Relaxed structures: I4/mmm Sr2TiO4(001) on P-43m Cu3NbSe4(100)

4 cells of Sr2TiO4(001) on 2 of Cu3NbSe4(100), with [100] along [011]; the film is strained by +2.4% and +2.4% in the plane and −1.3% along its normal. The learned potential PET-MAD placed the film on the substrate, for up to three pairs of terminations. DFT then relaxed up to 6 Å on each side of the interface, with the rest of the substrate held and the rest of the film rigid, and the same atoms of each slab alone.

The interface (24 Cu, 8 Nb, 48 O, 32 Se, 24 Sr and 12 Ti atoms), relaxed in r2SCAN+rVV10:
148
Lattice="5.6223 5.6223 0 -5.6223 5.6223 0 0 0 53.76" pbc="T T F"
Cu 2.804 2.813 6.886
Se 1.373 1.376 8.022
Se -1.383 4.239 8.001
Se 1.382 7.003 7.998
Se -1.377 9.865 8.02
Nb 2.81 8.432 9.332
Cu -0.012 2.856 9.423
Cu -2.77 5.608 9.421
Cu 2.76 5.633 9.423
Cu 0.01 8.381 9.422
Nb 2.809 2.81 9.471
Se 4.21 7.029 10.792
Se 1.406 9.831 10.793
Se 1.393 4.223 10.858
Se -1.401 7.014 10.856
Cu -2.811 2.811 12.215
Cu 2.811 2.811 12.215
Se 1.397 1.397 13.611
Se -1.397 4.226 13.611
Se 4.226 4.226 13.611
Se 1.397 7.019 13.611
Nb -2.811 2.811 15.026
Cu 0 2.811 15.026
Nb 2.811 2.811 15.026
Cu -2.811 5.622 15.026
Cu 2.811 5.622 15.026
Cu 0 8.433 15.026
Se -1.397 1.397 16.44
Se -4.226 4.226 16.44
Se 1.397 4.226 16.44
Se -1.397 7.019 16.44
Cu -2.811 2.811 17.837
Cu 2.811 2.811 17.837
Se 1.397 1.397 19.234
Se -1.397 4.226 19.234
Se 4.226 4.226 19.234
Se 1.397 7.019 19.234
Nb -2.811 2.811 20.648
Cu 0 2.811 20.648
Nb 2.811 2.811 20.648
Cu -2.811 5.622 20.648
Cu 2.811 5.622 20.648
Cu 0 8.433 20.648
Se -1.397 1.397 22.062
Se -4.226 4.226 22.062
Se 1.397 4.226 22.062
Se -1.397 7.019 22.062
Cu -2.787 2.834 23.423
Cu 2.799 2.799 23.481
Se -1.375 4.243 24.811
Se 1.407 7.028 24.774
Se 1.401 1.402 24.893
Se 4.205 4.205 24.857
Nb -2.805 2.818 26.195
Cu -0.002 2.845 26.249
Cu -2.773 5.621 26.243
Cu 2.747 5.61 26.201
Cu -0.013 8.368 26.199
Nb 2.813 2.812 26.337
Se 1.363 4.259 27.648
Se 4.186 6.989 27.633
Se 1.363 9.819 27.619
Se -1.362 6.984 27.65
Cu 2.445 8.081 28.835
O 2.022 7.699 30.565
O 2.087 2.125 30.688
O -0.596 4.941 30.685
O -0.577 10.577 30.677
Sr -0.507 2.284 30.802
Sr -3.446 5.149 30.803
Sr 2.171 5.058 30.782
Sr -0.613 7.909 30.776
O -2.073 3.579 32.508
O 3.569 3.604 32.538
Ti 5.002 5.079 32.547
O 3.587 6.43 32.528
O 0.761 0.79 32.627
Ti 2.201 2.265 32.563
O 0.794 3.61 32.613
Ti -0.611 5.078 32.55
O -2.019 6.427 32.557
O 0.772 6.416 32.61
O 0.798 9.214 32.596
Ti 2.191 7.88 32.652
Sr -0.605 2.25 34.368
Sr 2.213 5.01 34.366
Sr -3.413 5.078 34.369
Sr -0.673 7.876 34.365
O -0.702 4.944 34.545
O 4.929 4.957 34.546
O 2.222 7.804 34.532
O -3.409 7.799 34.562
O -0.632 2.204 36.809
O -3.443 5.015 36.809
O 2.179 5.015 36.809
O -0.632 7.826 36.809
Sr 2.18 2.207 36.986
Sr -0.631 5.018 36.986
Sr 4.991 5.018 36.986
Sr 2.18 7.829 36.986
O 0.773 0.799 38.774
Ti -0.631 2.206 38.774
O -2.038 3.611 38.774
O 0.774 3.611 38.775
O 3.585 3.611 38.774
Ti -3.442 5.017 38.774
Ti 2.18 5.017 38.774
O -2.037 6.422 38.775
O 0.773 6.422 38.774
O 3.585 6.422 38.775
Ti -0.631 7.828 38.774
O 0.774 9.233 38.775
Sr 2.18 2.207 40.563
Sr -0.631 5.018 40.563
Sr 4.991 5.018 40.563
Sr 2.18 7.829 40.563
O -0.632 2.206 40.739
O -3.443 5.017 40.739
O 2.179 5.017 40.739
O -0.632 7.829 40.739
O 2.146 2.164 43.014
O -0.665 4.975 43.014
O 4.957 4.975 43.014
O 2.146 7.786 43.014
Sr -0.608 2.24 43.185
Sr -3.419 5.051 43.185
Sr 2.203 5.051 43.185
Sr -0.608 7.862 43.185
O 0.755 0.781 44.986
Ti 2.216 2.253 44.998
O -2.057 3.592 44.986
O 0.779 3.613 44.985
O 3.566 3.592 44.986
Ti -0.595 5.064 44.998
Ti 5.027 5.064 44.998
O -2.032 6.424 44.985
O 0.755 6.404 44.986
O 3.59 6.424 44.985
Ti 2.216 7.875 44.998
O 0.779 9.236 44.985
Sr -0.575 2.272 46.721
Sr -3.386 5.084 46.721
Sr 2.236 5.084 46.721
Sr -0.575 7.895 46.721
O 2.125 2.141 46.906
O -0.686 4.952 46.906
O 4.936 4.952 46.906
O 2.125 7.763 46.906

The strained slab of I4/mmm Sr2TiO4(001) alone (48 O, 24 Sr and 12 Ti atoms), relaxed in r2SCAN+rVV10:
84
Lattice="5.6223 5.6223 0 -5.6223 5.6223 0 0 0 30.24" pbc="T T F"
O 2.101 2.14 6.993
O -0.555 4.954 6.993
O 2.099 7.76 6.993
O -0.557 10.575 6.993
Sr -0.587 2.267 7.185
Sr -3.482 5.078 7.185
Sr 2.14 5.08 7.184
Sr -0.587 7.889 7.184
Ti 2.182 2.252 8.903
O -2.053 3.605 8.874
O 0.787 3.6 8.949
O 3.57 3.605 8.876
Ti -0.632 5.064 8.903
Ti 4.99 5.064 8.903
O -2.022 6.417 8.877
O 3.6 6.417 8.877
Ti 2.183 7.875 8.903
O 0.787 9.223 8.948
O 0.761 0.789 8.95
O 0.761 6.411 8.952
Sr -0.647 2.236 10.721
Sr -3.424 5.045 10.721
Sr 2.198 5.044 10.721
Sr -0.647 7.858 10.721
O -0.68 4.969 10.885
O 4.944 4.971 10.885
O -3.399 7.784 10.885
O 2.224 7.785 10.884
O -0.631 2.201 13.155
O -3.442 5.012 13.155
O 2.18 5.012 13.155
O -0.631 7.823 13.155
Sr 2.18 2.204 13.332
Sr -0.631 5.016 13.332
Sr 4.991 5.016 13.332
Sr 2.18 7.827 13.332
O 0.774 0.797 15.12
Ti -0.631 2.203 15.12
O -2.037 3.608 15.12
O 0.774 3.608 15.121
O 3.585 3.608 15.12
Ti -3.442 5.014 15.12
Ti 2.18 5.014 15.12
O -2.037 6.419 15.121
O 0.774 6.419 15.12
O 3.585 6.419 15.121
Ti -0.631 7.826 15.12
O 0.774 9.23 15.121
Sr 2.18 2.204 16.909
Sr -0.631 5.015 16.909
Sr 4.992 5.015 16.909
Sr 2.18 7.826 16.909
O -0.631 2.204 17.085
O -3.442 5.015 17.085
O 2.18 5.015 17.085
O -0.631 7.826 17.085
O 2.147 2.161 19.36
O -0.664 4.972 19.36
O 4.958 4.972 19.36
O 2.147 7.784 19.36
Sr -0.608 2.237 19.531
Sr -3.419 5.048 19.531
Sr 2.204 5.048 19.531
Sr -0.608 7.859 19.531
O 0.755 0.779 21.331
Ti 2.217 2.251 21.343
O -2.056 3.59 21.331
O 0.78 3.611 21.331
O 3.566 3.59 21.331
Ti -0.594 5.062 21.343
Ti 5.028 5.062 21.343
O -2.031 6.422 21.331
O 0.755 6.401 21.331
O 3.591 6.422 21.331
Ti 2.217 7.873 21.343
O 0.78 9.233 21.331
Sr -0.574 2.27 23.067
Sr -3.385 5.081 23.067
Sr 2.237 5.081 23.067
Sr -0.574 7.892 23.067
O 2.125 2.138 23.252
O -0.686 4.949 23.252
O 4.936 4.949 23.252
O 2.125 7.761 23.252
